Relaxed structures: I41/amd Sn(100) on Pa-3 SrN2O6(100)

10 cells of Sn(100) on 3 of SrN2O6(100), with [01-3] along [011]; the film is strained by +0.1% and −4.8% in the plane and +2.1% along its normal. The learned potential PET-MAD placed the film on the substrate, for up to three pairs of terminations. DFT then relaxed up to 6 Å on each side of the interface, with the rest of the substrate held and the rest of the film rigid, and the same atoms of each slab alone.

The interface (N60O180Sn80Sr30), relaxed in r2SCAN+rVV10:
350
Lattice="7.684 7.684 0 -15.3681 7.684 0 0 0 44.8" pbc="T T F"
O -2.052 3.276 6.882
O -9.465 7.111 6.879
O -1.78 7.111 6.879
O 5.904 7.111 6.879
O -9.736 10.96 6.882
O -2.052 10.96 6.882
O -0.298 2.014 7.115
O -11.231 5.858 7.122
O -3.547 5.858 7.122
O 4.137 5.858 7.122
O -7.982 9.698 7.115
O -0.298 9.698 7.115
N -1.403 2.42 7.493
N -10.119 6.259 7.495
N -2.435 6.259 7.495
N 5.249 6.259 7.495
N -9.087 10.104 7.493
N -1.403 10.104 7.493
O -1.899 1.939 8.575
O -9.623 5.778 8.577
O -1.939 5.778 8.577
O 5.745 5.778 8.577
O -9.583 9.623 8.575
O -1.899 9.623 8.575
Sr -3.77 3.849 8.819
O -6.09 5.395 8.798
O 1.594 5.395 8.798
Sr -7.753 7.69 8.817
Sr -0.069 7.69 8.817
Sr 7.615 7.69 8.817
O -13.121 9.236 8.794
O -5.437 9.236 8.794
O 2.247 9.236 8.794
Sr -11.454 11.533 8.819
Sr -3.77 11.533 8.819
O -6.09 13.079 8.798
N -6.53 4.989 9.9
N 1.154 4.989 9.9
N -12.682 8.831 9.896
N -4.998 8.831 9.896
N 2.687 8.831 9.896
N -6.53 12.673 9.9
O -6.025 3.982 10.442
O 1.659 3.982 10.442
O -13.193 7.827 10.441
O -5.509 7.827 10.441
O 2.175 7.827 10.441
O -6.025 11.666 10.442
O -7.467 5.588 10.465
O 0.217 5.588 10.465
O -11.745 9.429 10.461
O -4.061 9.429 10.461
O 3.623 9.429 10.461
O -7.467 13.272 10.465
O -2.157 4.004 10.934
O -9.377 7.853 10.927
O -1.693 7.853 10.927
O 5.991 7.853 10.927
O -9.841 11.688 10.934
O -2.157 11.688 10.934
O -0.188 1.721 10.976
O -3.653 5.565 10.974
O 4.031 5.565 10.974
O -7.872 9.405 10.976
O -0.188 9.405 10.976
O -3.653 13.249 10.974
N -1.208 1.188 11.463
N -2.636 5.03 11.464
N -8.892 8.873 11.463
N -1.208 8.873 11.463
N -10.321 12.714 11.464
N -2.636 12.714 11.464
O -1.744 1.676 12.481
O -9.782 5.518 12.481
O -2.098 5.518 12.481
O -9.428 9.36 12.481
O -1.744 9.36 12.481
O -9.782 13.202 12.481
Sr -7.684 3.842 12.65
Sr 0 3.842 12.65
Sr -11.526 7.684 12.65
Sr -3.842 7.684 12.65
Sr 3.842 7.684 12.65
Sr -7.684 11.526 12.65
O 2.098 2.166 12.818
O -5.94 6.008 12.818
O 1.744 6.008 12.818
O -5.586 9.85 12.818
O 2.098 9.85 12.818
O -5.94 13.692 12.818
N -5.038 2.647 13.845
N 2.647 2.647 13.845
N -6.489 6.489 13.845
N 1.195 6.489 13.845
N -5.038 10.331 13.845
N -6.489 14.173 13.845
O -4.011 2.098 14.325
O -7.516 5.94 14.325
O 0.168 5.94 14.325
O -11.695 9.782 14.325
O -4.011 9.782 14.325
O -7.516 13.624 14.325
O -5.518 3.674 14.394
O 2.166 3.674 14.394
O -13.692 7.516 14.394
O -6.008 7.516 14.394
O 1.676 7.516 14.394
O -5.518 11.358 14.394
O -1.676 3.674 14.748
O -9.85 7.516 14.748
O -2.166 7.516 14.748
O 5.518 7.516 14.748
O -9.36 11.358 14.748
O -1.676 11.358 14.748
O -0.168 2.098 14.816
O -11.358 5.94 14.816
O -3.674 5.94 14.816
O 4.011 5.94 14.816
O -7.853 9.782 14.816
O -0.168 9.782 14.816
N -1.196 2.647 15.296
N -10.331 6.489 15.296
N -2.647 6.489 15.296
N 5.038 6.488 15.296
N -8.88 10.331 15.296
N -1.195 10.331 15.296
O -1.744 2.166 16.323
O -9.782 6.008 16.323
O -2.098 6.008 16.323
O 5.586 6.008 16.323
O -9.428 9.85 16.323
O -1.744 9.85 16.323
Sr 0 0 16.492
Sr -3.842 3.842 16.492
Sr 3.842 3.842 16.492
Sr -7.684 7.684 16.492
Sr 0 7.684 16.492
Sr -3.842 11.526 16.492
O -5.94 5.518 16.66
O 1.744 5.518 16.66
O -13.27 9.36 16.66
O -5.586 9.36 16.66
O 2.098 9.36 16.66
O -5.94 13.202 16.66
N -6.489 5.037 17.687
N 1.196 5.037 17.687
N -12.722 8.88 17.687
N -5.038 8.88 17.687
N 2.647 8.88 17.687
N -6.489 12.721 17.687
O -6.008 4.011 18.236
O 1.676 4.011 18.236
O -7.516 5.586 18.167
O 0.168 5.586 18.167
O -13.202 7.853 18.236
O -5.518 7.853 18.236
O 2.166 7.852 18.236
O -11.695 9.428 18.167
O -4.011 9.428 18.167
O 3.674 9.428 18.167
O -6.008 11.694 18.236
O -7.516 13.27 18.167
O -2.166 4.011 18.59
O -9.36 7.853 18.59
O -1.676 7.852 18.59
O 6.008 7.853 18.59
O -9.85 11.694 18.59
O -2.166 11.694 18.59
O -0.168 1.744 18.658
O -3.674 5.586 18.658
O 4.011 5.586 18.658
O -7.853 9.428 18.658
O -0.168 9.428 18.658
O -3.674 13.27 18.658
N -1.196 1.196 19.138
N -2.647 5.037 19.138
N 5.038 5.037 19.138
N -8.88 8.88 19.138
N -1.196 8.88 19.138
N -2.646 12.722 19.138
O -1.744 1.676 20.165
O -9.782 5.518 20.165
O -2.098 5.518 20.165
O -9.428 9.36 20.165
O -1.744 9.36 20.165
O -9.782 13.202 20.165
Sr -7.684 3.842 20.334
Sr 0 3.842 20.334
Sr -11.526 7.684 20.334
Sr -3.842 7.684 20.334
Sr 3.842 7.684 20.334
Sr -7.684 11.526 20.334
O 2.101 2.165 20.52
O -5.944 6 20.516
O 1.741 5.993 20.513
O -5.583 9.846 20.519
O 2.106 9.856 20.516
O -5.947 13.687 20.521
N -5.028 2.662 21.528
N 2.646 2.654 21.534
N -6.487 6.491 21.528
N 1.2 6.488 21.526
N -5.038 10.336 21.532
N -6.493 14.179 21.534
O -3.999 2.128 22.003
O 0.186 5.944 22.026
O -7.508 5.953 22.016
O 1.673 7.524 22.046
O -11.694 9.802 22.014
O -4.014 9.8 22.017
O -7.512 13.638 22.023
O -5.508 3.684 22.068
O 2.167 3.68 22.069
O -13.701 7.525 22.063
O -6.009 7.521 22.058
O -5.515 11.363 22.066
O -0.206 2.097 22.49
O -1.641 3.719 22.532
O -11.326 5.942 22.483
O -3.636 5.94 22.492
O 4.051 5.932 22.477
O -9.885 7.558 22.521
O -2.195 7.556 22.515
O 5.483 7.555 22.523
O -7.886 9.775 22.487
O -0.201 9.791 22.489
O -9.325 11.392 22.525
O -1.647 11.407 22.527
N -1.139 2.7 23.062
N -10.394 6.545 23.055
N -2.697 6.541 23.056
N 4.984 6.534 23.052
N -8.821 10.375 23.058
N -1.141 10.388 23.058
Sr 3.824 3.833 24.134
Sr -15.351 7.677 24.148
Sr -7.653 7.668 24.132
Sr 0.034 7.682 24.123
Sr -3.867 11.52 24.139
O -1.581 2.284 24.162
Sr -3.864 3.831 24.156
O -9.955 6.132 24.158
O -2.249 6.129 24.155
O 5.425 6.116 24.15
O -9.266 9.958 24.157
O -1.583 9.968 24.158
O -13.427 9.533 24.332
O -5.744 9.536 24.337
O 1.964 9.514 24.303
O -5.759 13.409 24.337
O -5.761 5.699 24.359
O 1.952 5.758 24.374
N -6.374 5.143 25.329
N 1.35 5.184 25.339
N -6.329 12.861 25.337
N -12.88 9.027 25.363
N -5.193 9.016 25.359
N 2.478 9.021 25.36
O -7.497 5.564 25.668
O 0.227 5.59 25.689
O -4.094 9.447 25.75
O 3.589 9.433 25.746
O -11.772 9.453 25.74
O -7.44 13.277 25.713
O -5.809 4.195 25.912
O 1.92 4.225 25.896
O -5.781 8.084 25.947
O -5.749 11.928 25.922
O -13.489 8.119 25.966
O 1.838 8.155 25.988
Sn -3.054 5.17 28.415
Sn 6.233 7.776 28.479
Sn -11.489 6.212 28.585
Sn -7.61 9.843 28.623
Sn -9.912 12.343 28.643
Sn -1.473 11.352 28.676
Sn -0.645 3.163 28.78
Sn -8.349 6.739 28.782
Sn -2.271 8.274 28.769
Sn 0.869 9.31 28.825
Sn -3.796 2.122 28.884
Sn 2.369 3.672 28.904
Sn -6.052 4.669 28.918
Sn 0.091 6.231 28.86
Sn 3.12 6.742 28.852
Sn -5.299 7.745 28.927
Sn -13.791 8.303 28.923
Sn -10.731 9.251 28.871
Sn -4.569 10.798 28.897
Sn -6.846 12.905 28.925
Sn -3.013 5.305 31.472
Sn 6.22 7.648 31.521
Sn -11.449 6.091 31.586
Sn -7.628 9.923 31.614
Sn -9.922 12.242 31.648
Sn -0.699 3.02 31.73
Sn -8.398 6.863 31.735
Sn -2.244 8.381 31.73
Sn 0.841 9.172 31.747
Sn -1.475 11.455 31.658
Sn -3.784 2.249 31.8
Sn 2.36 3.784 31.804
Sn -6.073 4.566 31.821
Sn 0.072 6.098 31.778
Sn 3.139 6.857 31.77
Sn -5.298 7.623 31.82
Sn -13.771 8.39 31.823
Sn -10.692 9.176 31.794
Sn -4.534 10.704 31.8
Sn -6.87 13.017 31.821
Sn -3.756 2.392 34.734
Sn -0.72 2.877 34.73
Sn 2.391 3.929 34.734
Sn -6.099 4.414 34.73
Sn -2.987 5.466 34.734
Sn -11.477 5.951 34.73
Sn 0.049 5.951 34.73
Sn -8.366 7.003 34.734
Sn 3.16 7.003 34.734
Sn -5.33 7.487 34.73
Sn 6.196 7.487 34.73
Sn -13.745 8.54 34.734
Sn -2.219 8.54 34.734
Sn -10.709 9.024 34.73
Sn 0.817 9.024 34.73
Sn -7.598 10.076 34.734
Sn -4.562 10.561 34.73
Sn -1.451 11.613 34.734
Sn -9.941 12.098 34.73
Sn -6.829 13.15 34.734
Sn -3.794 2.127 37.712
Sn -0.685 3.154 37.708
Sn 2.354 3.664 37.712
Sn -6.064 4.691 37.708
Sn -3.025 5.201 37.712
Sn -11.443 6.228 37.708
Sn 0.083 6.228 37.708
Sn -8.404 6.738 37.712
Sn 3.122 6.738 37.712
Sn -5.295 7.765 37.708
Sn 6.231 7.765 37.708
Sn -13.783 8.274 37.712
Sn -2.257 8.274 37.712
Sn -10.674 9.301 37.708
Sn 0.852 9.301 37.708
Sn -7.636 9.811 37.712
Sn -4.527 10.838 37.708
Sn -1.489 11.348 37.712
Sn -9.906 12.375 37.708
Sn -6.867 12.885 37.712

The strained slab of I41/amd Sn(100) alone (Sn80), relaxed in r2SCAN+rVV10:
80
Lattice="7.684 7.684 0 -15.3681 7.684 0 0 0 22.4" pbc="T T F"
Sn -3.749 2.217 6.765
Sn -0.655 3.143 6.761
Sn 2.398 3.754 6.765
Sn -6.034 4.68 6.761
Sn -2.981 5.29 6.765
Sn -11.413 6.217 6.761
Sn 0.113 6.217 6.761
Sn -8.36 6.827 6.765
Sn 3.166 6.827 6.765
Sn -5.266 7.754 6.761
Sn 6.26 7.754 6.761
Sn -13.739 8.364 6.765
Sn -2.212 8.364 6.765
Sn -10.645 9.29 6.761
Sn 0.881 9.29 6.761
Sn -7.591 9.901 6.765
Sn -4.497 10.827 6.761
Sn -1.444 11.438 6.765
Sn -9.876 12.364 6.761
Sn -6.823 12.975 6.765
Sn -3.736 2.326 9.706
Sn -0.67 3.037 9.702
Sn 2.411 3.862 9.706
Sn -6.049 4.574 9.702
Sn -2.968 5.399 9.706
Sn -11.428 6.11 9.702
Sn 0.098 6.11 9.702
Sn -8.347 6.936 9.706
Sn 3.179 6.936 9.706
Sn -5.281 7.647 9.702
Sn 6.246 7.647 9.702
Sn -13.726 8.473 9.706
Sn -2.2 8.473 9.706
Sn -10.659 9.184 9.702
Sn 0.867 9.184 9.702
Sn -7.578 10.01 9.706
Sn -4.512 10.721 9.702
Sn -1.431 11.546 9.706
Sn -9.891 12.258 9.702
Sn -6.81 13.083 9.706
Sn -3.721 2.439 12.693
Sn -0.685 2.924 12.689
Sn 2.426 3.976 12.693
Sn -6.064 4.46 12.689
Sn -2.953 5.513 12.693
Sn -11.443 5.997 12.689
Sn 0.083 5.997 12.689
Sn -8.332 7.05 12.693
Sn 3.194 7.05 12.693
Sn -5.296 7.534 12.689
Sn 6.23 7.534 12.689
Sn -13.711 8.586 12.693
Sn -2.185 8.586 12.693
Sn -10.674 9.071 12.689
Sn 0.852 9.071 12.689
Sn -7.563 10.123 12.693
Sn -4.527 10.608 12.689
Sn -1.416 11.66 12.693
Sn -9.906 12.145 12.689
Sn -6.795 13.197 12.693
Sn -3.759 2.174 15.67
Sn -0.651 3.201 15.667
Sn 2.388 3.711 15.67
Sn -6.029 4.738 15.667
Sn -2.991 5.248 15.67
Sn -11.408 6.274 15.667
Sn 0.118 6.274 15.667
Sn -8.37 6.784 15.67
Sn 3.156 6.784 15.67
Sn -5.261 7.811 15.667
Sn 6.265 7.811 15.667
Sn -13.748 8.321 15.67
Sn -2.222 8.321 15.67
Sn -10.64 9.348 15.667
Sn 0.886 9.348 15.667
Sn -7.601 9.858 15.67
Sn -4.493 10.885 15.667
Sn -1.454 11.395 15.67
Sn -9.871 12.422 15.667
Sn -6.833 12.932 15.67
